Relaxed point defects in SeAl2O6 (P42/mnm)

Each is one defect in a periodic cell, named by the atoms that it adds and removes. Nearby atoms may have rearranged, and its site needn't be the most stable one. Unless it was free, the lattice is the bulk crystal's, which may come from another functional.

Al in place of one O atom (Al21O59Se10, charge -3), loosely relaxed in r2SCAN+rVV10:
90
Lattice="0 4.3411 8.4335 8.6821 -4.3411 0 4.3411 8.6821 0" pbc="T T T"
O 11.656 2.954 0.003
O 7.459 3.075 0.018
O 9.989 5.635 0.022
O 7.84 0.818 1.348
Al 10.816 2.126 1.327
Al 2.298 2.374 1.296
O 5.164 3.497 1.299
O 3.46 5.129 1.298
O 7.87 5.145 1.344
Al 6.507 -2.133 1.437
O 5.309 -0.795 1.385
O 9.505 -0.844 1.382
Al 6.522 2.189 1.356
O 9.527 3.507 1.366
Al 6.52 6.471 1.415
O 12.186 5.372 1.546
O 5.352 7.965 1.774
O 3.133 0.923 1.861
O 5.71 5.514 2.725
O 7.591 7.271 2.691
Al 4.547 -0.038 2.799
Al 8.626 0.042 2.811
O 9.984 1.329 2.832
O 5.682 1.381 2.843
O 7.343 3.004 2.845
O 2.92 3.191 2.823
Al 8.7 4.326 2.804
Al 4.341 4.358 2.753
O 2.929 7.27 2.813
Al 3.986 8.637 2.801
O 7.296 -1.255 2.92
O 9.981 5.705 2.902
Al 6.513 8.631 3
O 5.174 8.263 4.112
O 3.428 0.615 4.217
O 7.755 0.935 4.202
Se 10.833 2.139 4.193
Se 6.486 2.2 4.213
Se 2.011 2.281 4.212
O 9.582 3.446 4.192
O 5.206 3.459 4.176
O 0.792 3.569 4.209
O 7.854 5.098 4.246
O 3.481 5.272 4.167
O 12.072 5.322 4.221
Se 10.82 6.55 4.248
Se 6.565 6.284 4.33
O 9.605 7.803 4.272
O 5.625 1.365 5.54
O 9.983 1.391 5.52
O 3.005 2.961 5.476
O 3.02 7.385 5.482
Al 8.613 0.046 5.597
O 7.314 3.021 5.565
Al 4.321 4.321 5.567
Al 8.734 4.296 5.627
O 10.004 5.689 5.605
O 11.66 7.361 5.602
Al 8.625 8.622 5.639
Al 4.35 8.8 5.598
O 5.703 5.545 5.711
O 5.599 10.117 5.696
O 7.463 7.235 5.762
O 3.432 5.172 6.831
O 0.89 3.594 6.893
O 7.83 0.913 6.983
Al 6.474 2.17 7.031
O 5.106 3.452 7.043
Al 2.237 6.505 6.969
O 5.213 7.912 7.024
Al 6.47 10.906 7.032
O 9.55 3.49 7.057
O 7.86 5.114 7.074
Al 6.533 6.52 7.086
Al 10.847 6.519 7.069
O 9.559 7.899 7.091
O 3.455 9.487 7.054
O 7.858 9.532 7.087
O 3.16 7.394 8.336
O 2.934 2.976 8.421
O 7.407 3.04 8.411
Se 4.277 4.348 8.362
Se 8.656 4.305 8.415
Se 0.085 4.435 8.356
O 9.906 5.58 8.42
O 5.718 5.718 8.42
O 1.418 5.774 8.405
Se 4.372 8.715 8.387
Se 8.706 8.701 8.431
O 5.558 10.026 8.432

Al in place of one O atom (Al21O59Se10, charge +2, atomic moments summing to 0.9 μB), loosely relaxed in r2SCAN+rVV10:
90
Lattice="0 4.3411 8.4335 8.6821 -4.3411 0 4.3411 8.6821 0" pbc="T T T"
Se 8.712 -4.256 0
O 3.045 -1.284 0.021
O 5.522 1.316 0.024
O 1.302 1.367 0.036
O 9.956 5.638 0.009
O 5.608 5.698 0.009
O 11.82 3.086 0.058
O 5.195 -0.769 1.306
O 7.815 0.838 1.333
Al 2.281 2.441 1.275
O 5.174 3.534 1.311
O 9.544 3.492 1.334
O 7.874 5.116 1.347
O 3.49 5.156 1.307
Al 6.488 -2.147 1.382
O 9.495 -0.81 1.378
Al 10.812 2.108 1.368
Al 6.519 2.218 1.39
O 12.202 5.247 1.375
Al 6.566 6.392 1.391
O 3.339 0.853 1.543
O 5.272 8.028 1.526
O 7.501 7.284 2.715
Al 4.624 -0.014 2.838
Al 8.601 0.057 2.822
O 5.71 1.39 2.847
O 2.952 3.087 2.819
Al 4.326 4.343 2.788
Al 8.732 4.288 2.805
O 5.681 5.623 2.803
O 2.934 7.232 2.832
Al 3.936 8.609 2.809
O 7.28 -1.284 2.853
O 9.973 1.314 2.861
O 7.356 3.016 2.864
O 10.024 5.679 2.856
Al 6.53 8.737 2.898
O 5.231 8.196 4.002
O 3.444 0.664 4.104
O 7.755 0.926 4.239
Se 10.817 2.111 4.222
Se 6.509 2.214 4.23
Se 1.973 2.288 4.214
O 9.594 3.43 4.221
O 5.22 3.471 4.195
O 0.783 3.56 4.231
O 7.858 5.128 4.231
O 3.438 5.217 4.206
O 12.125 5.317 4.184
Se 10.836 6.533 4.241
Se 6.591 6.288 4.305
O 9.598 7.771 4.257
O 2.974 2.97 5.509
O 3.048 7.336 5.51
Al 8.618 0.046 5.639
O 10.01 1.345 5.594
O 5.63 1.37 5.554
O 7.327 3.014 5.595
Al 4.303 4.307 5.581
Al 8.727 4.304 5.636
O 5.641 5.625 5.649
O 10.037 5.672 5.585
O 11.681 7.359 5.597
Al 8.646 8.661 5.605
Al 4.361 8.763 5.579
O 7.392 7.272 5.662
O 5.602 10.111 5.679
Al 6.477 2.175 7.042
Al 2.189 6.541 7.003
O 5.206 7.905 7.04
Al 6.511 10.869 7.041
O 7.844 0.871 7.105
O 5.124 3.497 7.071
O 9.524 3.508 7.09
O 0.864 3.595 7.111
O 3.449 5.137 7.068
O 7.826 5.147 7.081
Al 6.491 6.518 7.072
Al 10.868 6.529 7.054
O 9.549 7.876 7.082
O 3.503 9.534 7.069
O 7.848 9.513 7.079
O 3.129 7.415 8.327
O 7.387 3.061 8.429
Se 4.315 4.322 8.392
Se 8.647 4.345 8.421
O 9.948 5.625 8.416
O 7.408 7.384 8.431
Se 4.375 8.731 8.389
Se 8.699 8.668 8.419

Al in place of one O atom (Al21O59Se10, charge +4, atomic moments summing to 0.8 μB), loosely relaxed in r2SCAN+rVV10:
90
Lattice="0 4.3411 8.4335 8.6821 -4.3411 0 4.3411 8.6821 0" pbc="T T T"
O 7.362 -1.268 0.014
O 11.657 3.026 0.023
O 7.418 3.094 0.001
O 5.623 5.637 0.031
O 9.995 5.624 0.018
O 2.97 -1.233 0.115
O 1.429 1.226 0.233
Al 2.226 -0.073 1.218
O 5.189 -0.752 1.342
Al 2.273 2.617 1.315
O 3.475 5.134 1.348
Al 6.495 -2.154 1.408
O 9.449 -0.818 1.387
O 7.829 0.851 1.353
O 3.574 0.995 1.438
Al 10.753 2.067 1.413
Al 6.574 2.248 1.424
O 5.173 3.537 1.35
O 9.533 3.473 1.357
O 7.947 5.128 1.383
O 12.179 5.176 1.396
Al 6.561 6.155 1.449
O 5.049 7.802 1.435
O 7.271 7.465 2.691
Al 4.323 4.337 2.84
Al 8.737 4.311 2.849
O 7.297 -1.308 2.865
Al 8.607 0.02 2.855
Al 4.466 0.072 2.888
O 9.962 1.284 2.905
O 5.727 1.384 2.866
O 2.943 3.027 2.881
O 7.349 3.054 2.896
O 5.655 5.684 2.907
O 10.045 5.668 2.869
O 2.888 7.239 2.863
Al 4.042 8.514 2.874
O 5.243 7.913 4.144
O 3.485 0.904 4.221
Se 6.518 2.208 4.24
O 0.83 3.455 4.239
O 5.203 3.462 4.222
O 3.421 5.215 4.225
O 7.801 5.321 4.187
O 12.208 5.281 4.186
Se 6.492 6.546 4.238
Se 10.84 6.53 4.226
O 9.544 7.778 4.23
O 7.778 0.917 4.256
Se 10.791 2.111 4.256
O 9.547 3.422 4.251
Se 2.157 2.204 4.351
O 7.325 7.413 5.544
Al 8.643 -0.005 5.614
O 10.017 1.296 5.641
O 5.678 1.367 5.585
O 2.981 3.038 5.642
O 7.318 3.046 5.589
Al 8.671 4.345 5.614
Al 4.341 4.369 5.579
O 10.04 5.641 5.553
O 5.657 5.755 5.573
O 2.998 7.33 5.553
O 11.657 7.343 5.591
Al 4.346 8.713 5.615
Al 8.693 8.72 5.627
O 5.672 10.03 5.71
Al 6.506 2.183 7.041
Al 2.176 6.533 7.035
Al 10.808 6.463 7.022
Al 6.563 6.594 7.022
O 7.839 0.866 7.103
O 5.191 3.524 7.063
O 9.466 3.461 7.115
O 3.55 5.18 7.116
O 7.838 5.191 7.062
O 9.519 7.843 7.066
O 5.191 7.881 7.075
O 3.527 9.551 7.082
O 7.892 9.556 7.13
Al 6.519 10.856 7.105
O 0.78 3.54 7.161
O 3.104 7.451 8.327
Se 4.562 4.437 8.37
Se 8.624 4.355 8.426
O 9.941 5.581 8.42
O 5.691 5.7 8.428
Se 12.81 8.627 8.418
Se 4.367 8.717 8.401
Se 8.738 8.658 8.432

Al in place of one O atom (Al21O59Se10, charge -2, atomic moments summing to 0.9 μB), loosely relaxed in r2SCAN+rVV10:
90
Lattice="0 4.3411 8.4335 8.6821 -4.3411 0 4.3411 8.6821 0" pbc="T T T"
O 11.728 3.006 0.025
O 7.465 3.071 0.014
O 9.982 5.641 0.022
O 7.852 0.826 1.348
Al 10.819 2.12 1.344
Al 2.294 2.398 1.309
O 5.158 3.497 1.301
O 3.457 5.126 1.291
O 7.878 5.13 1.35
Al 6.489 -2.116 1.415
O 5.305 -0.785 1.391
O 9.508 -0.832 1.382
Al 6.522 2.19 1.357
O 9.549 3.507 1.36
Al 6.54 6.436 1.395
O 12.184 5.318 1.452
O 5.292 7.985 1.679
O 3.12 0.933 1.843
O 5.687 5.548 2.717
O 7.556 7.29 2.672
Al 4.547 -0.028 2.797
Al 8.625 0.043 2.822
O 9.98 1.324 2.843
O 5.682 1.387 2.843
O 7.35 3 2.845
O 2.923 3.189 2.837
Al 8.708 4.315 2.806
Al 4.343 4.363 2.759
O 2.928 7.257 2.815
Al 3.948 8.636 2.803
O 7.324 -1.292 2.896
O 10.012 5.687 2.883
Al 6.503 8.661 2.979
O 5.171 8.255 4.062
O 3.425 0.625 4.207
O 7.747 0.922 4.213
Se 10.828 2.129 4.205
Se 6.488 2.203 4.212
Se 2.009 2.288 4.218
O 9.589 3.44 4.196
O 5.212 3.465 4.18
O 0.791 3.575 4.231
O 7.866 5.1 4.238
O 3.471 5.267 4.177
O 12.085 5.323 4.207
Se 10.823 6.549 4.243
Se 6.575 6.286 4.336
O 9.611 7.801 4.255
O 5.631 1.365 5.544
O 9.969 1.388 5.541
O 2.995 2.963 5.494
O 3.018 7.381 5.487
Al 8.611 0.048 5.616
O 7.326 3.007 5.573
Al 4.319 4.325 5.574
Al 8.735 4.298 5.626
O 10.018 5.687 5.597
O 11.67 7.361 5.601
Al 8.639 8.625 5.635
Al 4.351 8.788 5.589
O 5.698 5.553 5.712
O 5.593 10.116 5.697
O 7.472 7.242 5.759
O 3.414 5.169 6.841
O 7.823 0.896 7.037
Al 6.462 2.187 7.036
O 5.109 3.46 7.039
O 0.859 3.582 6.979
Al 2.223 6.502 6.977
O 5.207 7.903 7.019
Al 6.489 10.881 7.042
O 9.554 3.498 7.069
O 7.873 5.124 7.076
Al 6.536 6.519 7.081
Al 10.863 6.526 7.063
O 9.583 7.902 7.097
O 3.46 9.494 7.057
O 7.864 9.521 7.084
O 3.144 7.381 8.335
Se 8.741 0.097 8.39
O 2.939 2.97 8.425
O 7.413 3.046 8.415
Se 8.66 4.32 8.416
Se 4.282 4.359 8.356
O 9.929 5.607 8.419
O 1.355 5.75 8.426
O 5.717 5.718 8.419
Se 4.371 8.702 8.382
Se 8.71 8.695 8.43
O 5.564 10.006 8.43

Al in place of one Se atom (Al21O60Se9, charge -3), relaxed in r2SCAN+rVV10:
90
Lattice="0 4.3411 8.4335 8.6821 -4.3411 0 4.3411 8.6821 0" pbc="T T T"
O 7.387 -1.259 0.004
Al 0.002 0 -0.001
Se 4.352 -0.029 -0.001
Se 8.679 -0.013 0.005
O 9.932 1.26 0.003
O 11.672 3.003 0.002
O 9.939 5.64 0.002
Al 2.147 2.135 1.349
Al 6.582 -2.235 1.411
O 5.199 -0.847 1.361
O 9.51 -0.819 1.376
O 3.551 0.823 1.364
O 7.842 0.83 1.371
Al 6.515 2.17 1.389
Al 10.877 2.204 1.356
O 5.187 3.509 1.361
O 9.476 3.517 1.369
O 3.516 5.16 1.369
O 7.828 5.186 1.36
O 12.161 5.203 1.425
Al 6.445 6.577 1.397
O 5.202 7.817 1.424
Al 4.341 8.682 2.722
Al 4.36 -0.019 2.824
Al 8.685 0.005 2.843
O 10.022 1.348 2.848
O 3.007 2.992 2.833
Al 4.341 4.331 2.816
Al 8.671 4.36 2.828
O 7.319 -1.308 2.891
O 1.352 1.344 2.862
O 5.69 1.337 2.855
O 7.343 3.006 2.856
O 5.708 5.645 2.879
O 9.988 5.709 2.89
O 2.989 7.334 2.876
O 7.376 7.314 2.878
O 3.464 0.873 4.195
O 7.805 0.9 4.224
Se 2.167 2.17 4.197
Se 6.522 2.165 4.219
O 0.892 3.463 4.216
O 5.228 3.451 4.2
O 9.559 3.47 4.219
O 3.468 5.211 4.213
O 7.799 5.229 4.232
O 12.135 5.218 4.216
Se 2.172 6.511 4.216
Se 6.505 6.515 4.213
Se 10.86 6.51 4.235
O 5.221 7.782 4.207
O 9.563 7.808 4.236
O 3.039 2.971 5.542
O 5.708 9.989 5.541
O 10.037 1.347 5.556
O 5.651 1.366 5.554
O 7.319 3.036 5.552
Al 4.356 4.32 5.604
Al 8.686 4.349 5.615
O 5.684 5.675 5.575
O 10.02 5.689 5.598
O 3.005 7.333 5.584
O 7.336 7.344 5.576
O 11.675 7.337 5.57
Al 4.342 8.676 5.589
Al 8.667 8.699 5.607
Al 8.688 -0.003 5.71
O 7.825 0.864 7.007
Al 6.583 2.104 7.035
O 0.866 3.477 7.008
Al 6.511 6.511 7.042
Al 6.446 10.915 7.021
O 5.2 3.495 7.072
O 9.511 3.521 7.063
O 3.551 5.163 7.063
O 7.839 5.172 7.071
Al 2.15 6.477 7.076
Al 10.88 6.547 7.083
O 5.185 7.852 7.06
O 9.476 7.858 7.067
O 3.517 9.5 7.056
O 7.829 9.528 7.07
O 3.089 3.04 8.429
O 5.638 5.623 8.433
O 1.355 5.679 8.429
O 3.095 7.421 8.429
O 7.389 7.4 8.432
Se 4.347 8.695 8.427
Se 8.675 8.71 8.432
O 5.64 9.939 8.428

Al in place of one Se atom (Al21O60Se9, charge -2, atomic moments summing to 0.9 μB), relaxed in r2SCAN+rVV10:
90
Lattice="0 4.3411 8.4335 8.6821 -4.3411 0 4.3411 8.6821 0" pbc="T T T"
O 7.39 -1.269 0.003
Al 0.002 -0.001 -0.001
Se 4.354 -0.023 -0.001
Se 8.676 -0.011 0.004
O 9.936 1.262 0.002
O 11.688 3.011 0.003
O 9.945 5.637 0.002
Al 6.564 -2.223 1.408
O 5.193 -0.842 1.36
O 9.511 -0.826 1.367
O 3.538 0.824 1.358
O 7.843 0.826 1.367
Al 2.162 2.151 1.361
Al 6.515 2.17 1.389
Al 10.862 2.188 1.368
O 5.185 3.514 1.359
O 9.488 3.516 1.362
O 3.515 5.166 1.362
O 7.833 5.181 1.359
O 12.165 5.197 1.415
Al 6.463 6.563 1.398
O 5.201 7.823 1.414
Al 4.341 8.682 2.747
Al 4.356 -0.014 2.825
Al 8.683 0.001 2.839
O 3.007 2.997 2.84
Al 4.343 4.337 2.819
Al 8.673 4.354 2.827
O 7.324 -1.317 2.884
O 1.35 1.344 2.856
O 5.687 1.339 2.854
O 10.021 1.344 2.852
O 7.345 3.002 2.855
O 5.702 5.655 2.875
O 9.995 5.702 2.885
O 2.993 7.334 2.869
O 7.372 7.319 2.875
O 3.46 0.876 4.199
O 7.802 0.894 4.221
Se 2.169 2.172 4.201
Se 6.519 2.166 4.216
O 0.891 3.46 4.214
O 5.23 3.455 4.203
O 9.563 3.464 4.218
O 3.464 5.217 4.214
O 7.796 5.226 4.228
O 12.136 5.221 4.217
Se 2.172 6.511 4.216
Se 6.508 6.515 4.215
Se 10.858 6.509 4.231
O 5.225 7.787 4.21
O 9.567 7.805 4.233
O 3.033 2.978 5.547
O 5.703 9.997 5.547
O 10.034 1.346 5.563
O 5.655 1.361 5.557
O 7.325 3.026 5.556
Al 4.354 4.327 5.604
Al 8.684 4.344 5.613
O 5.682 5.679 5.576
O 10.019 5.684 5.592
O 3.006 7.337 5.58
O 7.34 7.342 5.577
O 11.677 7.337 5.575
Al 4.344 8.68 5.592
Al 8.671 8.694 5.607
Al 8.686 -0.002 5.684
O 7.826 0.858 7.018
Al 6.564 2.118 7.034
O 0.863 3.484 7.017
Al 6.512 6.511 7.042
Al 6.463 10.903 7.023
O 5.193 3.5 7.073
O 9.512 3.515 7.07
O 3.538 5.165 7.07
O 7.842 5.168 7.073
Al 2.164 6.493 7.063
Al 10.865 6.53 7.07
O 5.183 7.855 7.065
O 9.489 7.857 7.073
O 3.516 9.507 7.064
O 7.834 9.523 7.072
O 3.082 3.044 8.43
O 5.634 5.625 8.433
O 1.34 5.67 8.429
O 3.091 7.419 8.429
O 7.393 7.397 8.432
Se 4.351 8.693 8.428
Se 8.674 8.704 8.433
O 5.638 9.95 8.429

Se in place of one O atom (Al20O59Se11, charge +2), loosely relaxed in r2SCAN+rVV10:
90
Lattice="0 4.3411 8.4335 8.6821 -4.3411 0 4.3411 8.6821 0" pbc="T T T"
O 3.077 -1.278 0.014
O 1.259 1.344 0.015
O 11.78 3.046 0.022
Se 8.679 4.345 0.003
O 5.605 5.687 0.035
Al 6.466 -2.179 1.347
O 5.203 -0.8 1.336
O 9.54 -0.671 1.281
O 7.761 0.86 1.284
Al 2.325 2.333 1.296
O 5.196 3.571 1.331
O 3.471 5.148 1.337
O 3.482 0.839 1.372
Al 10.796 2.129 1.355
Al 6.473 2.214 1.369
O 9.517 3.523 1.353
O 12.146 5.135 1.386
O 7.839 5.166 1.357
Al 6.538 6.534 1.406
O 5.209 7.925 1.4
O 7.469 -1.438 2.797
Al 4.408 -0.025 2.785
Al 8.569 0.22 2.752
O 5.649 1.378 2.847
O 9.95 1.355 2.85
Al 8.657 4.317 2.812
Al 4.361 4.374 2.81
O 9.978 5.707 2.847
O 2.932 7.207 2.837
Al 4.144 8.403 2.836
O 3.167 2.954 2.851
O 7.34 2.985 2.852
O 5.653 5.75 2.863
O 7.388 7.341 2.865
Se 0.647 1.938 2.97
O 0.753 3.476 4.032
O 3.575 0.764 4.241
O 7.706 0.872 4.211
Se 10.796 2.114 4.227
Se 6.478 2.197 4.215
O 5.256 3.514 4.222
O 9.564 3.453 4.215
O 3.399 5.18 4.202
O 7.762 5.206 4.201
Se 6.543 6.524 4.211
O 9.662 7.803 4.19
O 5.259 7.9 4.184
Se 2.476 2.041 4.332
O 11.895 5.029 4.301
Se 10.764 6.416 4.268
O 9.966 1.274 5.546
Al 8.593 -0.023 5.593
O 5.65 1.368 5.575
O 3.08 2.997 5.61
O 7.336 2.987 5.565
Al 8.642 4.318 5.591
Al 4.373 4.407 5.606
O 9.91 5.719 5.612
O 5.651 5.763 5.555
O 3.003 7.259 5.555
O 7.38 7.334 5.561
O 11.703 7.257 5.554
Al 4.363 8.691 5.632
Al 8.766 8.623 5.652
O 5.731 10.033 5.671
Al 6.498 2.183 7.035
O 9.499 3.525 7.039
O 7.788 5.155 7.043
Al 2.135 6.503 7.015
Al 6.505 6.544 7.037
O 7.821 0.812 7.078
O 0.845 3.539 7.065
O 5.189 3.559 7.073
O 3.47 5.159 7.065
Al 10.863 6.516 7.058
O 5.204 7.898 7.076
O 9.562 7.87 7.097
O 3.513 9.53 7.067
O 7.86 9.497 7.079
Al 6.514 10.854 7.096
O 3.105 7.421 8.343
O 7.419 3.031 8.424
Se 0.013 4.355 8.422
Se 4.334 4.367 8.414
Se 8.646 4.371 8.37
O 5.565 5.68 8.418
O 9.918 5.676 8.384
O 7.414 7.4 8.418
Se 4.363 8.729 8.416
O 9.946 9.984 8.424

Se in place of one O atom (Al20O59Se11, charge +4), loosely relaxed in r2SCAN+rVV10:
90
Lattice="0 4.3411 8.4335 8.6821 -4.3411 0 4.3411 8.6821 0" pbc="T T T"
O 9.509 -0.876 1.319
O 5.133 -0.745 1.335
O 3.385 0.845 1.322
O 7.826 0.777 1.322
O 9.543 3.518 1.344
O 5.204 3.619 1.308
O 7.843 5.117 1.333
O 3.478 5.169 1.347
Al 10.791 2.147 1.431
Al 6.506 2.195 1.386
O 12.122 5.272 1.428
Al 6.322 -2.138 1.456
Al 2.338 2.345 1.518
Al 6.693 6.485 1.498
O 5.267 7.726 1.607
O 7.276 -1.304 2.848
Al 4.334 0.04 2.844
Al 8.639 -0.022 2.833
O 1.367 1.405 2.807
O 5.65 1.382 2.824
O 7.338 3.003 2.835
Al 8.665 4.327 2.839
Al 4.399 4.416 2.845
O 2.979 7.375 2.822
O 10.005 1.319 2.854
O 3.069 3.086 2.919
O 5.755 5.667 2.887
O 9.974 5.681 2.889
O 7.427 7.329 2.916
Al 4.345 8.723 2.879
O 3.445 0.903 4.196
O 7.773 0.911 4.195
Se 2.197 2.193 4.218
Se 6.487 2.203 4.192
Se 10.85 2.197 4.176
O 9.554 3.434 4.206
O 0.895 3.461 4.194
O 5.248 3.502 4.21
O 7.783 5.218 4.241
O 3.465 5.297 4.203
O 12.163 5.297 4.212
Se 10.833 6.536 4.218
O 5.267 7.822 4.215
O 9.576 7.814 4.225
Se 6.534 6.519 4.251
Al 8.67 0.041 5.537
O 5.617 1.359 5.528
O 3.07 3.018 5.531
O 3.051 7.437 5.477
O 10.049 1.389 5.593
O 7.291 3.017 5.57
Al 8.65 4.312 5.58
Al 4.335 4.398 5.58
O 5.656 5.727 5.608
O 10.01 5.656 5.56
O 7.356 7.34 5.603
O 11.67 7.363 5.582
Al 4.397 8.748 5.576
Al 8.677 8.667 5.591
O 5.757 10.003 5.55
O 0.923 3.386 6.814
Al 2.337 6.686 6.88
Al 6.694 10.827 6.947
O 7.778 0.928 6.991
Al 6.322 2.206 6.959
Al 6.508 6.536 7.046
Al 10.797 6.487 6.972
O 9.51 3.462 7.093
O 5.133 3.599 7.087
O 7.827 5.115 7.095
O 3.386 5.191 7.095
O 9.549 7.862 7.083
O 5.205 7.959 7.114
O 3.483 9.509 7.071
O 7.843 9.458 7.093
Se 8.647 1.365 8.426
O 7.438 2.887 8.424
O 3.026 3.089 8.432
Se 4.3 4.414 8.427
Se 8.729 4.437 8.424
O 9.966 5.632 8.421
O 5.554 5.7 8.431
O 11.716 7.274 8.424
O 3.031 7.379 8.419
O 7.439 7.35 8.431
Se 8.698 8.642 8.431
Se 4.275 8.672 8.427
O 9.917 9.995 8.427
O 5.518 10.288 8.431
Se 4.666 12.064 8.428

Se in place of one O atom (Al20O59Se11, charge +6), loosely relaxed in r2SCAN+rVV10:
90
Lattice="0 4.3411 8.4335 8.6821 -4.3411 0 4.3411 8.6821 0" pbc="T T T"
O 3.068 -1.28 0.039
O 5.595 1.325 0.015
O 7.505 3.067 0.037
O 11.807 3.052 0.048
O 5.621 5.634 0.01
O 9.983 5.681 0.011
O 1.257 1.28 0.052
Al 2.24 2.365 1.237
Al 6.496 -1.983 1.339
O 7.858 0.83 1.332
O 5.214 3.512 1.334
O 3.525 5.08 1.345
Al 6.604 6.341 1.337
O 9.526 -0.824 1.356
O 5.146 -0.748 1.363
O 3.422 0.885 1.404
Al 10.877 2.012 1.377
Al 6.551 2.18 1.389
O 9.704 3.572 1.449
O 7.914 5.139 1.372
O 12.187 5.184 1.391
O 5.247 7.727 1.434
Se 5.83 8.662 2.739
Al 8.658 0.033 2.799
Al 4.465 0.147 2.802
Al 4.419 4.321 2.8
Al 8.601 4.257 2.801
Al 11.241 4.421 2.759
O 10.025 5.739 2.821
O 7.252 7.528 2.816
O 7.314 -1.269 2.869
O 10.03 1.276 2.876
O 5.708 1.401 2.866
O 2.874 2.903 2.88
O 7.364 2.988 2.871
O 5.796 5.66 2.909
O 3.12 7.132 2.851
O 9.774 3.564 4.103
O 12.078 5.254 4.141
O 3.333 0.896 4.195
O 7.799 0.892 4.216
Se 6.542 2.182 4.232
O 0.887 3.415 4.212
O 5.234 3.457 4.214
O 3.471 5.105 4.211
O 7.893 5.238 4.201
Se 2.227 6.368 4.214
O 5.278 7.821 4.158
O 9.514 7.845 4.196
Se 6.593 6.323 4.341
Se 10.843 6.659 4.265
Se 2.245 2.352 4.401
O 7.395 3.027 5.541
O 3.076 7.266 5.511
Al 8.652 0.044 5.615
O 10.02 1.329 5.555
O 5.666 1.384 5.561
Al 4.401 4.341 5.635
Al 8.788 4.331 5.617
O 5.686 5.677 5.615
O 10.028 5.756 5.561
O 7.36 7.32 5.557
O 11.699 7.392 5.588
Al 4.271 8.73 5.57
Al 8.7 8.71 5.637
O 5.673 10.077 5.562
O 3.056 3.042 5.688
Al 6.512 2.226 7.022
Al 2.187 6.506 6.999
O 5.232 7.901 7.021
O 7.823 0.871 7.066
O 5.187 3.543 7.1
O 9.559 3.512 7.07
O 0.827 3.554 7.1
O 3.493 5.161 7.074
O 7.877 5.182 7.052
Al 6.553 6.544 7.108
Al 10.88 6.521 7.059
O 9.58 7.891 7.082
O 3.531 9.534 7.06
O 7.861 9.515 7.091
Al 6.505 10.864 7.119
O 3.125 7.399 8.33
Se 8.608 0.07 8.382
O 7.429 3.083 8.405
Se 4.331 4.371 8.413
Se 8.686 4.363 8.405
O 9.974 5.634 8.42
Se 4.387 8.673 8.384
Se 8.762 8.711 8.416

Se in place of one O atom (Al20O59Se11, charge -2), loosely relaxed in r2SCAN+rVV10:
90
Lattice="0 4.3411 8.4335 8.6821 -4.3411 0 4.3411 8.6821 0" pbc="T T T"
Se 4.44 0.063 -0.001
Se 1.69 0.878 0.006
O 3.056 3.137 0.003
Se 12.792 4.167 -0.001
O 5.6 5.552 0.004
O 7.318 7.177 0.011
Al 6.478 -2.164 1.406
O 9.519 -0.839 1.371
O 7.865 0.813 1.363
Al 10.789 2.108 1.408
Al 6.522 2.185 1.398
O 5.172 3.513 1.386
O 9.504 3.498 1.354
O 7.835 5.131 1.379
O 12.07 5.11 1.398
O 3.495 5.172 1.379
Al 6.483 6.494 1.383
O 4.964 7.638 1.433
O 5.255 -0.828 1.475
O 3.661 1.117 1.632
Al 2.336 2.354 1.572
Al 4.359 0.034 2.829
Al 8.666 -0.028 2.843
O 9.996 1.298 2.849
O 11.614 3.003 2.842
Al 8.681 4.335 2.816
Al 4.381 4.387 2.841
O 7.332 7.371 2.844
Al 4.329 8.68 2.813
O 7.356 -1.361 2.866
O 5.745 1.341 2.897
O 1.354 1.401 2.91
O 7.358 3.004 2.858
O 5.727 5.662 2.869
O 10.017 5.665 2.874
O 2.979 3.16 3.011
O 7.814 0.876 4.224
Se 6.528 2.172 4.219
Se 10.836 2.172 4.177
O 9.528 3.44 4.187
O 5.244 3.465 4.214
O 7.823 5.236 4.201
O 3.494 5.3 4.192
O 12.161 5.264 4.197
Se 6.543 6.532 4.201
Se 10.84 6.508 4.201
O 5.228 7.807 4.197
O 9.551 7.787 4.218
O 3.475 0.924 4.263
Se 2.175 2.188 4.282
O 0.854 3.454 4.26
O 2.962 7.499 5.435
O 10.029 1.385 5.546
O 10.004 5.644 5.546
O 5.75 5.7 5.525
Al 8.659 -0.01 5.624
O 5.686 1.334 5.55
O 2.971 3.039 5.623
O 7.378 2.974 5.562
Al 8.671 4.324 5.586
Al 4.365 4.377 5.607
O 11.622 7.329 5.551
O 7.366 7.363 5.563
Al 4.365 8.715 5.583
Al 8.697 8.688 5.609
O 5.708 9.991 5.595
O 3.667 5.46 6.807
Al 2.338 6.693 6.877
O 7.725 0.764 7.034
Al 6.478 2.175 7.019
O 5.261 3.517 6.957
Al 6.524 6.531 7.024
Al 10.792 6.451 6.996
O 5.168 7.852 7.041
O 3.491 9.511 7.043
O 4.957 11.976 7.01
O 9.522 3.506 7.059
O 7.867 5.159 7.06
O 9.509 7.841 7.066
O 7.841 9.478 7.056
Al 6.48 10.836 7.074
O 7.426 3.013 8.429
Se 8.673 4.316 8.43
O 9.944 5.588 8.423
O 5.772 5.687 8.429
O 11.571 7.307 8.426
O 7.418 7.409 8.428
Se 4.351 8.687 8.431
Se 8.666 8.69 8.43
O 9.938 9.978 8.432
